Relaxed structures from a DFT study of the surface groups on Si(111), with one Cl on each top Si atom

They can include metastable forms, forms that only their symmetry keeps from distorting, and reference structures, such as a clean host or a free molecule. Many lattices were held, and may come from another functional. Learned potentials proposed many of the starting structures, and made any amorphous part.

A slab (9 Cl, 9 H and 54 Si atoms), relaxed in r2SCAN+rVV10 with the first 27 atoms held:
72
Lattice="11.531 0 0 -5.7655 9.9861 0 0 0 21" pbc="T T F"
H 1.921 1.11 4.75
H 5.765 1.11 4.75
H 9.609 1.11 4.75
H 0 4.439 4.75
H 3.843 4.439 4.75
H 7.687 4.439 4.75
H -1.922 7.767 4.75
H 1.921 7.767 4.75
H 5.765 7.767 4.75
Si 1.922 1.11 6.245
Si 5.766 1.11 6.245
Si 9.609 1.11 6.245
Si 0 4.438 6.245
Si 3.844 4.438 6.245
Si 7.687 4.438 6.245
Si -1.922 7.767 6.245
Si 1.922 7.767 6.245
Si 5.766 7.767 6.245
Si 0 0 7.03
Si 3.844 0 7.03
Si 7.687 0 7.03
Si -1.922 3.329 7.03
Si 1.922 3.329 7.03
Si 5.766 3.329 7.03
Si -3.844 6.657 7.03
Si 0 6.657 7.03
Si 3.844 6.657 7.03
Si 0 0 9.378
Si 3.844 0 9.377
Si 7.688 0 9.377
Si -1.922 3.329 9.377
Si 1.922 3.329 9.377
Si 5.766 3.329 9.378
Si -3.843 6.657 9.378
Si 0 6.657 9.377
Si 3.844 6.657 9.377
Si 0.001 2.219 10.163
Si 3.845 2.219 10.164
Si 7.688 2.219 10.163
Si -1.921 5.548 10.163
Si 1.923 5.548 10.163
Si 5.766 5.548 10.164
Si -3.843 8.876 10.163
Si 0.001 8.876 10.163
Si 3.845 8.876 10.163
Si 0.001 2.219 12.517
Si 3.844 2.219 12.518
Si 7.688 2.219 12.518
Si -1.921 5.548 12.517
Si 1.922 5.548 12.517
Si 5.766 5.548 12.518
Si -3.843 8.876 12.518
Si 0.001 8.877 12.517
Si 3.844 8.877 12.517
Si 1.923 1.109 13.287
Si 5.767 1.109 13.286
Si 9.61 1.109 13.287
Si 0.001 4.438 13.286
Si 3.844 4.438 13.286
Si 7.689 4.438 13.286
Si -1.921 7.767 13.286
Si 1.923 7.767 13.286
Si 5.766 7.767 13.287
Cl 1.923 1.108 15.347
Cl 5.768 1.103 15.346
Cl 9.61 1.11 15.347
Cl 0.003 4.437 15.346
Cl 3.84 4.441 15.346
Cl 7.694 4.439 15.346
Cl -1.919 7.766 15.346
Cl 1.924 7.767 15.346
Cl 5.767 7.766 15.347

A slab (9 Cl, 9 H and 54 Si atoms), relaxed in rev-vdW-DF2 with the first 27 atoms held:
72
Lattice="11.531 0 0 -5.7655 9.9861 0 0 0 21" pbc="T T F"
H 1.921 1.11 4.75
H 5.765 1.11 4.75
H 9.609 1.11 4.75
H 0 4.439 4.75
H 3.843 4.439 4.75
H 7.687 4.439 4.75
H -1.922 7.767 4.75
H 1.921 7.767 4.75
H 5.765 7.767 4.75
Si 1.922 1.11 6.245
Si 5.766 1.11 6.245
Si 9.609 1.11 6.245
Si 0 4.438 6.245
Si 3.844 4.438 6.245
Si 7.687 4.438 6.245
Si -1.922 7.767 6.245
Si 1.922 7.767 6.245
Si 5.766 7.767 6.245
Si 0 0 7.03
Si 3.844 0 7.03
Si 7.687 0 7.03
Si -1.922 3.329 7.03
Si 1.922 3.329 7.03
Si 5.766 3.329 7.03
Si -3.844 6.657 7.03
Si 0 6.657 7.03
Si 3.844 6.657 7.03
Si 0 0 9.386
Si 3.844 0 9.386
Si 7.687 0 9.386
Si -1.922 3.329 9.386
Si 1.922 3.329 9.386
Si 5.766 3.329 9.386
Si -3.843 6.657 9.386
Si 0.001 6.657 9.386
Si 3.844 6.657 9.386
Si 0.001 2.219 10.181
Si 3.845 2.219 10.181
Si 7.688 2.219 10.181
Si -1.921 5.547 10.181
Si 1.923 5.548 10.181
Si 5.766 5.547 10.181
Si -3.843 8.876 10.181
Si 0.001 8.876 10.181
Si 3.845 8.876 10.181
Si 0.001 2.219 12.544
Si 3.845 2.219 12.544
Si 7.688 2.219 12.544
Si -1.921 5.548 12.544
Si 1.923 5.547 12.544
Si 5.766 5.548 12.544
Si -3.843 8.876 12.544
Si 0.001 8.877 12.544
Si 3.844 8.876 12.544
Si 1.923 1.109 13.319
Si 5.767 1.109 13.32
Si 9.611 1.109 13.319
Si 0.002 4.438 13.319
Si 3.845 4.437 13.32
Si 7.689 4.438 13.32
Si -1.92 7.766 13.319
Si 1.923 7.766 13.319
Si 5.767 7.767 13.319
Cl 1.924 1.108 15.395
Cl 5.765 1.112 15.397
Cl 9.612 1.107 15.396
Cl 0.002 4.438 15.396
Cl 3.849 4.435 15.397
Cl 7.686 4.438 15.397
Cl -1.919 7.766 15.396
Cl 1.924 7.766 15.396
Cl 5.767 7.766 15.396

A slab (9 Cl, 9 H and 54 Si atoms), relaxed in PBEsol with the first 27 atoms held:
72
Lattice="11.531 0 0 -5.7655 9.9861 0 0 0 21" pbc="T T F"
H 1.921 1.11 4.75
H 5.765 1.11 4.75
H 9.609 1.11 4.75
H 0 4.439 4.75
H 3.843 4.439 4.75
H 7.687 4.439 4.75
H -1.922 7.767 4.75
H 1.921 7.767 4.75
H 5.765 7.767 4.75
Si 1.922 1.11 6.245
Si 5.766 1.11 6.245
Si 9.609 1.11 6.245
Si 0 4.438 6.245
Si 3.844 4.438 6.245
Si 7.687 4.438 6.245
Si -1.922 7.767 6.245
Si 1.922 7.767 6.245
Si 5.766 7.767 6.245
Si 0 0 7.03
Si 3.844 0 7.03
Si 7.687 0 7.03
Si -1.922 3.329 7.03
Si 1.922 3.329 7.03
Si 5.766 3.329 7.03
Si -3.844 6.657 7.03
Si 0 6.657 7.03
Si 3.844 6.657 7.03
Si 0 0 9.378
Si 3.844 0 9.377
Si 7.688 0 9.377
Si -1.922 3.329 9.377
Si 1.922 3.329 9.377
Si 5.766 3.329 9.377
Si -3.843 6.657 9.377
Si 0 6.657 9.377
Si 3.844 6.657 9.377
Si 0.001 2.219 10.163
Si 3.845 2.219 10.163
Si 7.688 2.219 10.163
Si -1.921 5.548 10.163
Si 1.923 5.548 10.163
Si 5.766 5.548 10.163
Si -3.843 8.876 10.163
Si 0.001 8.876 10.163
Si 3.845 8.876 10.163
Si 0.001 2.219 12.518
Si 3.844 2.219 12.518
Si 7.689 2.219 12.518
Si -1.921 5.548 12.517
Si 1.923 5.548 12.517
Si 5.766 5.548 12.518
Si -3.843 8.876 12.518
Si 0.001 8.877 12.517
Si 3.844 8.877 12.518
Si 1.923 1.109 13.288
Si 5.767 1.109 13.287
Si 9.611 1.109 13.288
Si 0.001 4.438 13.287
Si 3.844 4.438 13.287
Si 7.689 4.438 13.287
Si -1.921 7.767 13.287
Si 1.923 7.767 13.287
Si 5.767 7.767 13.288
Cl 1.923 1.108 15.353
Cl 5.768 1.104 15.352
Cl 9.611 1.11 15.353
Cl 0.003 4.437 15.352
Cl 3.842 4.44 15.352
Cl 7.693 4.439 15.352
Cl -1.919 7.767 15.353
Cl 1.925 7.767 15.352
Cl 5.767 7.767 15.353
